Relaxed surfaces of CeCuSe2 (P21/c)

Miller indices refer to the conventional cell with roughly a = 6.8 Å, b = 7.5 Å, c = 7.2 Å, beta = 97.2°. A slab's termination, or an adsorbate's site, needn't be the most stable one. Unless it was free, the lattice is the bulk crystal's, which may come from another functional.

A (11-1) slab (12 Ce, 12 Cu and 24 Se atoms, net moment 12 μB), relaxed in r2SCAN:
48
Lattice="9.2606 0 0 -4.3354 9.1696 0 0 0 27.8642" pbc="T T F"
Se 0.468 6.172 7.834
Se 4.323 4.938 8.138
Se -1.881 9.139 8.72
Se 7.423 2.995 8.785
Ce -2.346 6.043 8.85
Cu 0.182 4.169 8.993
Cu 0.163 8.064 9.213
Ce 4.54 2.28 9.387
Ce -0.095 0.974 9.996
Ce 2.453 6.105 10.073
Se 1.867 3.197 10.286
Se 1.801 9.098 10.521
Se 5.075 7.316 10.989
Cu -1.75 8.157 11.031
Cu 7.34 3.599 11.167
Se -0.778 5.888 11.443
Se 5.017 3.368 12.094
Cu 6.234 5.609 12.354
Cu 5.054 0.906 12.519
Se -0.655 2.031 12.598
Se 2.659 0.282 13.083
Se 2.533 6.102 13.246
Ce 2.051 3.216 13.257
Ce 4.463 8.368 13.745
Ce -0.127 7.128 14.119
Se 6.138 0.224 14.619
Ce 6.62 3.11 14.607
Se 6.012 6.044 14.781
Se 0.065 4.295 15.266
Cu 3.617 5.419 15.345
Cu 2.437 0.717 15.51
Se 3.654 2.958 15.771
Se 0.188 0.438 16.421
Cu 1.331 2.727 16.698
Cu -3.176 7.338 16.833
Se -0.739 8.18 16.875
Se 2.534 6.397 17.344
Se 6.804 3.128 17.579
Ce 6.218 0.221 17.791
Ce -0.495 5.352 17.869
Ce 4.131 4.046 18.477
Cu 4.172 7.431 18.651
Cu -0.772 2.157 18.872
Ce 1.756 0.283 19.014
Se 1.248 3.331 19.079
Se 6.216 6.357 19.145
Se 4.347 1.388 19.726
Se 8.203 0.154 20.03

A (011) slab (8 Ce, 8 Cu and 16 Se atoms, net moment 8 μB), relaxed in r2SCAN:
32
Lattice="6.807 0 0 -0.9089 10.3689 0 0 0 24.7899" pbc="T T F"
Se 0.188 10.33 7.969
Se 4.321 1.802 8.101
Se 2.873 6.941 8.307
Cu 6.598 1.848 8.589
Ce 4.843 4.657 8.706
Ce 4.467 9.373 9.087
Cu 1.032 8.467 9.167
Se 0.792 3.871 9.279
Ce 2.347 1.486 10.369
Se 6.036 7.175 10.365
Ce 1.93 6.115 11.069
Se 2.324 9.14 11.23
Cu 6.414 3.378 11.347
Se 4.017 3.895 11.274
Se 6.413 0.737 11.517
Cu -0.055 9.038 11.924
Cu 5.953 6.784 12.866
Se 0.394 4.716 13.272
Cu 0.393 2.075 13.443
Se 2.79 1.558 13.516
Se 3.574 6.682 13.559
Ce 3.968 9.706 13.721
Ce 4.46 3.967 14.421
Se -0.138 8.647 14.425
Se 6.015 1.582 15.511
Cu 4.866 7.355 15.623
Ce 1.431 6.449 15.703
Ce 1.964 0.796 16.084
Cu 0.209 3.606 16.201
Se 3.025 8.881 16.483
Se 2.486 3.651 16.689
Se 5.711 5.492 16.821

A (001) slab (8 Ce, 8 Cu and 16 Se atoms, net moment 8 μB), relaxed in r2SCAN:
32
Lattice="6.807 0 0 0 7.5195 0 0 0 29.8293" pbc="T T F"
Se 2.774 2.2 7.855
Ce 1.988 7.321 9.223
Se 6.06 0.792 9.396
Cu 1.001 2.612 9.423
Se 0.269 4.815 9.701
Ce 4.52 3.224 9.962
Cu 5.91 6.434 11.075
Se 3.563 5.78 11.192
Se 2.364 1.674 11.445
Cu 6.756 1.267 11.663
Ce 1.418 4.201 12.682
Se 5.514 2.915 12.937
Se 6.717 6.664 13.396
Ce 4.008 0.341 13.533
Cu 5.451 4.939 14.586
Se 3.083 5.426 14.873
Se 1.906 2.094 14.957
Cu 6.345 2.58 15.243
Ce 0.981 7.178 16.296
Se 5.079 0.856 16.434
Se 6.283 4.604 16.893
Ce 3.572 3.318 17.148
Cu 5.041 6.253 18.167
Se 2.625 5.846 18.384
Se 1.426 1.739 18.637
Cu 5.886 1.086 18.755
Ce 0.469 4.295 19.867
Se 4.721 2.704 20.128
Cu 3.988 4.908 20.406
Se 5.736 6.728 20.433
Ce 3.001 0.199 20.606
Se 2.215 5.319 21.974

A (111) slab (12 Ce, 12 Cu and 24 Se atoms, net moment 12 μB), relaxed in r2SCAN:
48
Lattice="10.1428 0 0 4.9646 9.1483 0 0 0 27.5103" pbc="T T F"
Se 4.092 4.656 7.92
Se 10.614 3.477 8.398
Se 12.445 8.474 8.7
Se 7.596 6.06 8.775
Cu 6.043 4.181 9.113
Ce 10.519 6.113 9.556
Ce 4.704 6.939 9.578
Ce 2.95 2.926 9.902
Ce 8.791 1.874 9.97
Se 1.23 0.384 10.301
Cu 6.128 0.162 10.401
Cu 7.608 7.58 10.665
Se 5.91 2.505 10.778
Cu 7.519 4.961 10.948
Se 12.888 5.598 11.273
Se 9.69 7.972 11.778
Se 9.497 4.045 11.928
Se 6.127 6.418 12.368
Se 8.252 0.187 12.643
Cu 11.679 7.022 12.783
Se 2.84 2.435 12.941
Ce 1.033 0.117 13.388
Ce 5.51 1.077 13.567
Cu 8.635 2.432 13.557
Ce 4.023 4.916 13.944
Cu 11.04 3.561 13.953
Ce 8.5 5.876 14.122
Se 6.693 3.558 14.57
Cu 12.961 8.12 14.727
Se 11.424 5.806 14.867
Se 8.371 8.723 15.142
Se 10.179 1.948 15.582
Se 4.808 7.169 15.732
Se 6.788 0.395 16.237
Cu 2.014 1.032 16.562
Se 3.623 3.488 16.733
Cu 6.889 7.561 16.845
Cu 3.405 5.831 17.109
Se 8.303 5.609 17.209
Ce 10.885 4.119 17.54
Ce 6.583 3.067 17.608
Ce 9.793 8.203 17.933
Ce 14.121 9.028 17.955
Cu 3.489 1.812 18.397
Se 6.902 9.081 18.735
Se 12.195 6.667 18.81
Se 9.062 2.516 19.113
Se 5.441 1.337 19.591
